Relaxed structures: amorphous As33Ge27Se40

A learned potential made each cell by melting and quenching, and set its density. DFT then relaxed only the atoms.

A cell of the glass (As26Ge21Se31), relaxed in r2SCAN-D3:
78
Lattice="12.9973 0 0 0 12.9973 0 0 0 12.9973" pbc="T T T"
Se 2.07 2.597 0.033
Se 8.855 1.39 0.054
Ge 7.625 10.775 0.171
Se 10.414 6.141 0.511
As 5.708 3.367 0.772
As 0.281 0.436 0.934
As 7.696 4.912 0.92
As 11.298 11.662 0.862
Se 5.765 12.236 1.12
Se 2.212 12.044 1.221
As 6.196 6.944 1.264
Ge 6.875 1.275 1.393
As 11.842 4.417 1.447
Se 12.186 9.493 1.431
As 7.944 8.672 1.619
Se 0.562 6.114 1.699
Ge 3.359 3.284 1.792
Se 3.167 8.6 1.813
Ge 1.361 10.048 2.157
Ge 2.367 5.222 3.023
Ge 9.899 1.177 3.371
Ge 8.163 4.593 3.45
Se 3.963 1.658 3.505
Se 7.525 1.989 3.611
Se 10.609 4.405 3.56
As 5.937 6.803 3.732
Se 8.743 11.859 3.655
Ge 3.475 7.329 3.923
As 7.001 9.088 3.857
Se 0.286 0.258 4.382
Se 0.913 3.901 4.441
As 10.545 10.531 4.38
Ge 1.486 11.188 4.42
As 9.26 8.391 4.723
Ge 2.04 1.879 4.798
Se 3.799 11.458 4.954
Ge 9.977 1.161 5.925
Se 4.002 5.246 6.519
Ge 3.353 7.606 6.536
As 10.497 11.803 6.611
Se 7.298 3.994 6.821
Se 11.698 2.533 6.909
Se 1.097 10.489 6.918
Se 0.899 6.947 7.115
Ge 8.739 8.814 7.063
As 2.373 1.243 7.211
As 3.193 11.794 7.275
As 8.226 11.208 7.375
Ge 8.086 1.842 7.516
Ge 1.846 4.551 7.513
Se 6.829 7.518 7.546
Se 10.497 5.957 7.582
As 5.905 0.542 7.847
Ge 0.037 1.049 8.162
Ge 8.22 5.653 8.25
As 4.292 2.417 8.339
As 12.367 11.613 8.279
As 10.641 8.147 8.483
Se 3.51 8.629 9.431
Ge 1.618 7.213 9.457
Se 9.286 2.069 9.568
As 6.131 10.55 9.812
Se 8.505 11.114 9.777
Se 2.069 4.994 9.99
As 5.884 0.035 10.249
Se 0.041 2.002 10.312
Se 2.09 11.84 10.393
As 3.928 1.609 10.737
As 8.089 5.933 10.705
As 9.57 7.89 10.719
Se 0.217 8.339 10.926
Ge 7.544 1.717 11.092
As 10.514 5.656 11.127
As 5.638 3.355 11.317
Ge 2.377 9.496 11.527
Se 11.332 11.632 11.462
Ge 0.32 12.955 11.517
Se 5.947 9.496 11.862

A cell of the glass (As26Ge22Se32), relaxed in r2SCAN-D3:
80
Lattice="13.1098 0 0 0 13.1098 0 0 0 13.1098" pbc="T T T"
Se 2.928 1.342 0.143
Ge 3.577 5.262 0.116
Se 4.615 10.81 0.485
As 7.524 7.871 0.596
Ge 11.031 7.956 0.564
Se 9.726 1.122 0.692
As 6.785 11.89 0.661
Se 9.252 4.756 1.169
As 12.515 0.062 2.528
Se 2.345 4.475 2.625
Se 2.411 8.322 2.607
Se 12.119 3.488 2.896
Ge 10.436 1.411 3.043
Ge 10.568 5.411 3.032
As 11.566 7.7 2.956
As 9.447 10.796 2.951
Se 6.53 3.025 3.091
Se 5.642 6.757 3.055
As 11.919 10.899 3.24
Ge 3.28 6.423 3.628
As 9.352 8.492 3.868
Ge 3.561 10.092 3.89
As 0.995 0.895 4.205
Ge 6.912 5.086 4.212
Ge 2.017 3.883 4.943
Se 6.699 10.028 4.852
Se 7.164 1.819 4.974
As 3.696 2.106 4.967
Se 9.189 5.236 4.974
As 9.377 12.251 5.004
As 12.863 2.879 5.174
As 11.528 11.302 5.648
As 4.834 8.767 5.706
As 1.826 10.575 5.81
Se 2.577 6.019 5.874
Ge 10.567 9.079 5.962
Se 12.357 7.549 6.316
As 4.829 12.438 6.276
Se 6.063 5.053 6.423
As 0.998 12.85 6.403
As 5.527 2.737 6.552
Ge 7.969 10.987 6.615
As 3.126 0.922 7.078
Se 10.132 1.505 7.16
As 3.817 10.435 7.266
Ge 1.026 8.898 7.56
Se 9.175 9.399 7.873
As 6.713 12.706 7.921
Ge 7.975 2.122 8.134
Ge 11.676 5.821 8.363
Se 0.512 2.079 8.753
Se 13.048 10.636 8.941
Ge 11.291 1.863 9.151
Se 0.952 5.709 9.493
Se 4.58 2.906 9.827
Se 6.853 6.279 9.853
Se 11.008 7.614 9.921
Se 3.622 12.106 10.043
Ge 5.993 11.891 10.15
As 10.464 3.862 10.278
As 1.523 9.677 10.445
Se 10.818 0.01 10.55
Se 7.041 9.788 10.476
As 8.471 2.44 10.684
Ge 0.804 3.491 10.652
Ge 6.543 4.032 10.672
Ge 0.075 7.619 10.816
Ge 3.082 3.216 11.68
Se 6.721 0.226 11.89
Ge 6.029 6.956 11.976
Se 3.743 7.422 11.969
As 11.946 3.405 12.176
Ge 3.121 12.237 12.354
Se 1.091 10.957 12.5
As 11.781 0.903 12.558
As 9.307 6.521 12.68
Ge 8.065 10.015 12.654
Se 10.518 10.153 12.735
Se 6.013 4.629 12.991
Se 0.044 7.006 13.098

A cell of the glass (As26Ge21Se32), relaxed in r2SCAN-D3:
79
Lattice="13.0596 0 0 0 13.0596 0 0 0 13.0596" pbc="T T T"
As 8.567 7.746 0.33
As 1.916 5.462 0.657
Ge 0.686 7.62 0.658
As 0.085 12.427 1.044
As 6.928 6.188 1.307
Se 11.421 4.85 1.366
Ge 9.689 0.412 1.478
As 0.264 1.746 1.594
Se 3.778 12.938 1.645
Ge 3.21 2.212 1.716
Se 6.387 10.265 1.766
Se 6.923 2.617 2.367
Se 3.391 6.048 2.53
As 5.745 8.067 2.498
As 9.624 8.364 2.539
Ge 1.891 11.884 2.687
As 11.746 0.33 2.82
As 0.084 8.837 2.797
As 7.673 0.383 2.903
As 2.517 9.456 3.026
As 7.588 9.294 3.581
Se 9.207 6.374 3.845
Se 9.832 3.116 4.109
Se 3.643 2.425 4.433
Ge 5.997 3.044 4.499
As 0.4 4.749 4.506
Ge 3.451 4.84 4.635
As 12.927 7.29 4.719
Se 1.141 12.879 4.735
Ge 9.224 0.862 4.977
Se 4.835 12.499 5.1
Se 5.757 5.29 5.174
Ge 2.555 9.396 5.504
Ge 10.602 7.089 5.588
Ge 11.479 3.8 5.651
Se 4.767 8.631 6.139
Ge 2.734 11.784 6.093
Se 7.302 1.977 6.26
As 1.86 5.223 6.48
As 0.758 8.341 6.646
Se 10.036 9.126 6.571
Se 7.643 11.441 6.726
Se 12.203 1.862 6.832
As 5.93 0.029 7.121
Se 10.699 5.388 7.258
As 2.169 2.866 7.5
As 4.758 10.104 8.028
Se 1.938 12.831 8.103
As 11.427 11.95 8.325
Se 4.398 3.255 8.469
Se 6.816 6.72 8.612
Ge 8.945 11.812 8.681
Ge 10.469 8.339 8.908
As 11.806 2.632 9.095
As 2.695 9.508 9.226
Ge 6.405 8.89 9.399
As 0.99 3.71 9.573
Se 8.089 0.64 9.84
Se 11.977 10.132 9.76
Se 8.617 9.794 10.025
As 12.095 0.391 10.171
As 2.485 11.814 10.234
Ge 4.177 2.063 10.538
Se 4.716 12.738 10.612
Se 9.591 4.939 10.87
Ge 7.679 6.483 10.908
Se 1.885 2.166 11.194
Ge 9.925 0.429 11.344
Ge 3.418 8.313 11.32
As 3.273 5.855 11.67
Se 5.659 9.05 11.67
Se 12.192 7.54 11.91
Ge 5.722 5.452 12.189
Se 5.548 2.915 12.311
Ge 10.395 6.181 12.748
Ge 12.125 3.127 12.815
Se 9.694 2.248 12.928
Se 2.083 9.432 12.93
Se 9.571 11.716 12.897

A cell of the glass (As26Ge21Se31), relaxed in r2SCAN-D3:
78
Lattice="12.9973 0 0 0 12.9973 0 0 0 12.9973" pbc="T T T"
Se 2.903 3.01 0.386
As 10.996 3.675 0.366
As 10.822 6.174 0.569
Ge 8.053 1.339 1.198
Se 0.253 12.289 1.252
Se 4.22 6.527 1.402
As 0.181 6.557 1.426
Ge 12.929 9.032 1.43
Se 3.715 11.384 1.632
Ge 10.783 11.952 1.611
Se 10.595 9.595 1.801
As 12.884 3.59 1.98
Ge 6.952 4.754 2.077
Se 7.453 12.154 2.091
Ge 6.043 8.358 2.239
Se 8.748 3.046 2.68
Ge 12.771 1.232 2.789
Se 8.057 6.965 2.773
Ge 5.273 12.465 3.001
Se 5.096 1.848 3.133
Se 1.124 9.624 3.434
Se 10.817 0.173 3.66
Se 11.778 3.933 4.078
Se 1.444 1.211 4.446
As 2.583 4.777 4.401
Se 5.111 7.744 4.551
As 12.915 7.893 4.595
Se 8.4 9.849 5.052
Ge 7.628 7.52 5.214
Se 5.249 11.663 5.224
Ge 6.023 2.178 5.307
As 0.732 3.367 5.398
As 6.864 4.535 5.42
As 3.932 9.69 5.44
Se 1.669 6.633 5.684
Se 7.732 0.74 6.194
As 4.18 1.919 6.85
As 3.268 4.231 6.75
Se 8.822 4.255 6.754
Se 10.57 7.207 7.049
Ge 9.551 9.369 7.033
As 12.624 8.511 7.082
As 11.543 10.78 7.067
Se 11.741 1.979 7.346
As 5.46 5.229 7.313
Se 1.474 12.234 7.375
As 4.993 9.232 7.718
Ge 7.816 2.436 7.876
Ge 0.359 1.019 8.598
As 5.522 3.075 8.567
Se 2.752 8.819 8.638
Se 5.129 11.469 8.661
Se 8.123 9.444 8.963
Ge 2.799 11.156 8.966
As 8.841 11.736 9.268
Ge 11.211 11.043 9.489
Se 2.362 2.063 9.592
Se 8.846 2.018 9.965
As 11.88 0.26 10.352
As 0.008 8.162 10.4
As 6.899 0.74 10.744
Se 3.282 6.178 10.883
As 11.069 9.302 11.114
As 12.371 3.933 11.272
Se 2.324 11.391 11.422
Ge 1.352 2.577 11.672
As 6.384 4.033 11.665
As 8.199 11.839 11.673
Se 5.508 9.232 11.913
Ge 0.619 0.199 12.006
Ge 12.739 6.25 11.999
Ge 1.316 9.129 12.283
Ge 4.899 11.564 12.422
Ge 3.584 7.982 12.489
Ge 4.251 4.848 12.588
As 9.846 0.348 12.784
As 6.115 1.829 12.793
Se 7.776 5.523 12.816

A cell of the glass (As26Ge22Se32), relaxed in r2SCAN-D3:
80
Lattice="13.1098 0 0 0 13.1098 0 0 0 13.1098" pbc="T T T"
As 11.944 2.496 0.127
Ge 6.345 12.573 0.108
As 5.465 6.865 0.238
Ge 10.484 7.096 0.155
As 0.153 0.424 0.384
Se 4.266 0.591 0.697
Ge 0.615 5.816 0.706
Ge 3.434 11.486 0.677
Se 5.578 10.406 0.847
Se 8.149 0.747 0.877
Se 9.442 9.073 1.018
As 7.332 5.962 1.591
Se 11.254 5.479 1.759
As 4.112 3.804 2.035
Ge 9.944 12.495 2.05
As 6.587 3.709 2.115
Se 1.887 10.478 2.217
Ge 4.387 7.86 2.356
As 1.646 1.234 3.027
Ge 8.551 8.715 3.239
Se 10.514 1.59 3.269
Se 3.325 5.718 3.294
As 6.613 7.241 3.572
Se 7.921 10.995 3.641
Ge 12.363 6.792 3.654
Se 12.066 10.906 3.83
Ge 1.146 12.037 3.876
Ge 12.695 2.103 4.118
Se 7.456 3.651 4.322
Se 4.962 0.371 4.407
Se 10.102 7.424 4.736
As 3.188 1.893 4.889
Ge 12.4 4.503 4.966
As 4.365 11.202 5.094
Ge 6.645 5.618 5.486
Ge 4.151 5.32 5.781
Ge 8.741 11.478 5.855
Se 3.889 7.835 5.973
As 12.852 0.769 6.149
As 11.229 11.082 6.091
As 2.161 11.594 6.095
As 8.054 0.739 6.221
Se 10.462 4.031 6.327
Se 1.127 4.551 6.568
As 10.909 8.686 6.732
As 0.296 8.588 6.798
As 2.138 0.839 6.876
Se 7.599 9.965 7.29
Ge 5.577 11.272 7.279
Ge 11.405 2.193 7.509
As 6.013 0.602 7.637
Ge 8.099 6.067 7.606
Ge 0.658 6.431 7.947
Se 9.622 0.674 8.046
Ge 4.138 8.039 8.294
Se 7.546 3.839 8.486
Se 13.089 9.672 8.921
Se 4.106 10.324 8.928
Se 6.281 7.206 9.11
Ge 5.273 4.584 9.154
Se 11.807 5.949 9.24
Se 2.463 6.76 9.499
As 12.573 2.519 9.632
As 13.096 0.056 9.675
As 6.907 1.002 9.947
Ge 11.689 8.122 10.145
Se 9.692 9.337 10.239
Se 4.773 2.08 10.45
As 10.874 12.796 10.785
Se 6.494 11.953 10.938
As 10.643 2.144 11.147
Ge 7.823 8.125 11.382
As 1.63 0.412 11.487
As 5.816 3.983 11.595
Se 9.178 5.973 11.676
Se 2.264 11.2 11.71
Se 12.579 7.97 12.421
Se 0.777 3.767 12.563
Se 11.666 11.914 12.859
As 3.982 4.972 12.966

A cell of the glass (As26Ge21Se31), relaxed in r2SCAN-D3:
78
Lattice="12.9973 0 0 0 12.9973 0 0 0 12.9973" pbc="T T T"
As 5.036 2.321 0.261
Se 0.732 8.299 0.251
Se 10.584 7.688 0.534
As 2.108 4.988 1.091
Se 8.051 4.763 1.267
Se 0.982 11.435 1.512
As 8.205 11.732 1.492
Ge 8.234 1.251 1.797
Ge 3.351 11.804 1.765
Se 4.525 9.747 2.066
Ge 1.464 7.07 2.354
As 10.353 2.165 2.639
As 0.885 0.453 2.874
As 12.396 5.636 2.95
Se 9.905 11.104 3.063
Ge 8.881 5.578 3.335
Se 6.461 1.628 3.411
As 10.677 7.239 3.579
Se 7.008 7.04 3.758
As 3.063 12.846 4.003
Ge 10.459 0.163 4.106
As 9.722 3.569 4.55
As 4.385 9.644 4.516
Se 1.487 3.044 4.73
As 3.807 7.164 4.706
Se 2.288 10.727 4.878
As 12.697 12.673 4.907
Ge 0.493 5.22 5.097
Ge 7.827 2.234 5.296
Se 9.074 0.338 6.047
Ge 10.753 6.763 6.02
Se 1.78 7.068 5.979
As 12.934 1.808 6.142
Ge 7.148 7.424 6.077
Se 7.782 9.852 6.351
Se 11.578 8.962 6.627
Se 5.013 6.88 6.866
Se 12.138 5.116 7.037
Se 8.743 6.005 7.078
Ge 4.817 1.415 7.348
As 6.673 3.228 7.254
As 1.554 0.81 7.785
As 2.788 2.944 7.772
Ge 9.708 9.702 7.836
Ge 6.433 11.607 7.9
Se 4.436 10.206 7.967
Ge 0.939 9.651 8.585
Se 8.457 2.381 8.696
Se 10.639 11.675 8.822
Se 9.234 8.158 9.541
As 12.909 1.182 9.634
Se 1.763 7.517 9.574
Se 5.264 1.107 9.764
As 3.029 10.844 9.785
As 2.468 3.796 10.035
As 12.048 10.263 10.264
Se 6.072 4.894 10.375
Se 6.839 11.202 10.395
Ge 7.953 3.549 10.753
Ge 3.269 0.142 10.911
Se 9.705 5.117 10.945
Ge 4.597 3.149 10.96
Ge 8.827 12.912 10.973
As 0.24 12.201 11.149
Ge 8.339 9.573 11.215
As 1.523 1.961 11.309
Se 3.972 9.792 11.742
Ge 12.285 6.774 11.848
Ge 2.578 7.865 11.769
Se 10.592 1.799 11.904
Se 7.03 7.959 12.384
As 7.354 1.744 12.486
As 9.76 11.186 12.639
Se 0.226 4.599 12.686
Se 3.785 6.048 12.744
Ge 8.817 6.42 12.767
As 11.629 0.003 12.902
As 4.703 12.836 12.919
